Relaxed structures from a DFT study of SiH3Cl adsorbed on Mo(111)

They can include metastable forms and reference structures, such as a clean host or a free molecule. Learned potentials proposed many of the starting structures, and made any amorphous part.

A slab (ClH3Mo84Si), relaxed in rev-vdW-DF2 with the first 42 atoms held:
89
Lattice="11.7814 0 0 -5.8907 10.203 0 0 0 27.5" pbc="T T F"
Mo 9.257 0.486 6
Mo 1.683 1.943 6
Mo 5.891 3.401 6
Mo -1.683 4.859 6
Mo 2.525 6.316 6
Mo 6.732 7.774 6
Mo -0.841 9.231 6
Mo 6.732 0.972 6.909
Mo -0.841 2.429 6.909
Mo 3.366 3.887 6.909
Mo 7.574 5.344 6.909
Mo 0 6.802 6.909
Mo 4.208 8.26 6.909
Mo -3.366 9.717 6.909
Mo 0 0 7.818
Mo 4.208 1.458 7.818
Mo 8.415 2.915 7.818
Mo 0.842 4.373 7.818
Mo 5.049 5.83 7.818
Mo -2.525 7.288 7.818
Mo 1.683 8.745 7.818
Mo 9.257 0.486 8.727
Mo 1.683 1.943 8.727
Mo 5.891 3.401 8.727
Mo -1.683 4.859 8.727
Mo 2.525 6.316 8.727
Mo 6.732 7.774 8.727
Mo -0.841 9.231 8.727
Mo 6.732 0.972 9.636
Mo -0.841 2.429 9.636
Mo 3.366 3.887 9.636
Mo 7.574 5.344 9.636
Mo 0 6.802 9.636
Mo 4.208 8.26 9.636
Mo -3.366 9.717 9.636
Mo 0 0 10.545
Mo 4.208 1.458 10.545
Mo 8.415 2.915 10.545
Mo 0.842 4.373 10.545
Mo 5.049 5.83 10.545
Mo -2.525 7.288 10.545
Mo 1.683 8.745 10.545
Mo 9.252 0.481 11.46
Mo 1.69 1.942 11.459
Mo 5.883 3.402 11.465
Mo -1.685 4.864 11.462
Mo 2.531 6.322 11.465
Mo 6.734 7.769 11.468
Mo -0.841 9.231 11.474
Mo -0.839 2.415 12.33
Mo 6.731 0.973 12.399
Mo 3.36 3.887 12.396
Mo 7.57 5.333 12.403
Mo 0.001 6.792 12.404
Mo 4.212 8.259 12.401
Mo -3.371 9.71 12.402
Mo 8.414 2.911 13.247
Mo 0.833 4.367 13.242
Mo 11.775 0.008 13.256
Mo 4.204 1.455 13.302
Mo 5.045 5.833 13.3
Mo -2.529 7.286 13.305
Mo 1.677 8.741 13.301
Mo 9.251 0.476 14.233
Mo 1.678 1.936 14.228
Mo 5.894 3.4 14.291
Mo -1.694 4.85 14.25
Mo 2.5 6.299 14.286
Mo 6.717 7.799 14.286
Mo -0.844 9.229 14.299
Mo 6.749 0.99 15.037
Mo -0.849 2.424 14.954
Mo 3.328 3.885 15.028
Mo 7.577 5.322 15.032
Mo 0 6.762 15.038
Mo 4.221 8.289 15.028
Mo -3.413 9.728 15.033
Mo 4.201 1.455 15.743
Mo 5.038 5.83 15.738
Mo -2.535 7.285 15.743
Mo 1.681 8.726 15.742
Mo 11.767 0.018 15.843
Mo 8.38 2.876 15.837
Mo 0.863 4.349 15.834
Si -1.071 2.972 17.387
H 9.027 2.361 17.494
H 0.587 3.603 17.514
Cl -0.358 0.983 18.206
H -1.363 3.741 18.634

A slab (ClH3Mo84Si), relaxed in rev-vdW-DF2 with the first 42 atoms held:
89
Lattice="11.7814 0 0 -5.8907 10.203 0 0 0 27.5" pbc="T T F"
Mo 9.257 0.486 6
Mo 1.683 1.943 6
Mo 5.891 3.401 6
Mo -1.683 4.859 6
Mo 2.525 6.316 6
Mo 6.732 7.774 6
Mo -0.841 9.231 6
Mo 6.732 0.972 6.909
Mo -0.841 2.429 6.909
Mo 3.366 3.887 6.909
Mo 7.574 5.344 6.909
Mo 0 6.802 6.909
Mo 4.208 8.26 6.909
Mo -3.366 9.717 6.909
Mo 0 0 7.818
Mo 4.208 1.458 7.818
Mo 8.415 2.915 7.818
Mo 0.842 4.373 7.818
Mo 5.049 5.83 7.818
Mo -2.525 7.288 7.818
Mo 1.683 8.745 7.818
Mo 9.257 0.486 8.727
Mo 1.683 1.943 8.727
Mo 5.891 3.401 8.727
Mo -1.683 4.859 8.727
Mo 2.525 6.316 8.727
Mo 6.732 7.774 8.727
Mo -0.841 9.231 8.727
Mo 6.732 0.972 9.636
Mo -0.841 2.429 9.636
Mo 3.366 3.887 9.636
Mo 7.574 5.344 9.636
Mo 0 6.802 9.636
Mo 4.208 8.26 9.636
Mo -3.366 9.717 9.636
Mo 0 0 10.545
Mo 4.208 1.458 10.545
Mo 8.415 2.915 10.545
Mo 0.842 4.373 10.545
Mo 5.049 5.83 10.545
Mo -2.525 7.288 10.545
Mo 1.683 8.745 10.545
Mo 9.263 0.49 11.466
Mo 1.678 1.945 11.465
Mo 5.887 3.402 11.47
Mo -1.681 4.857 11.468
Mo 2.525 6.315 11.468
Mo 6.731 7.771 11.471
Mo -0.85 9.233 11.463
Mo 6.732 0.966 12.317
Mo -0.837 2.425 12.363
Mo 3.36 3.882 12.403
Mo 7.574 5.327 12.4
Mo 0.009 6.802 12.393
Mo 4.202 8.257 12.4
Mo -3.371 9.714 12.398
Mo 11.775 0.004 13.304
Mo 4.205 1.457 13.299
Mo 8.401 2.892 13.31
Mo 0.831 4.366 13.306
Mo 5.047 5.831 13.303
Mo -2.533 7.28 13.298
Mo 1.67 8.762 13.263
Mo 9.252 0.489 14.233
Mo -1.703 4.849 14.234
Mo -0.844 9.208 14.236
Mo 1.682 1.94 14.278
Mo 5.891 3.406 14.251
Mo 2.501 6.334 14.278
Mo 6.728 7.774 14.283
Mo 6.71 0.96 14.991
Mo 3.357 3.887 15.03
Mo 7.586 5.309 15.044
Mo 0.011 6.827 15.028
Mo 4.164 8.267 15.027
Mo -3.362 9.719 15.028
Mo -0.855 2.416 15.072
Mo 5.036 5.826 15.74
Mo -2.531 7.279 15.741
Mo 4.207 1.449 15.763
Mo 0.839 4.4 15.758
Mo 5.906 10.155 15.759
Mo 8.524 2.967 15.903
Mo 1.696 8.753 15.855
H -1.527 2.971 16.75
Si 6.884 1.364 17.366
H 8.064 2.413 17.712
Cl 1.911 9.669 18.244
H 6.012 1.671 18.551
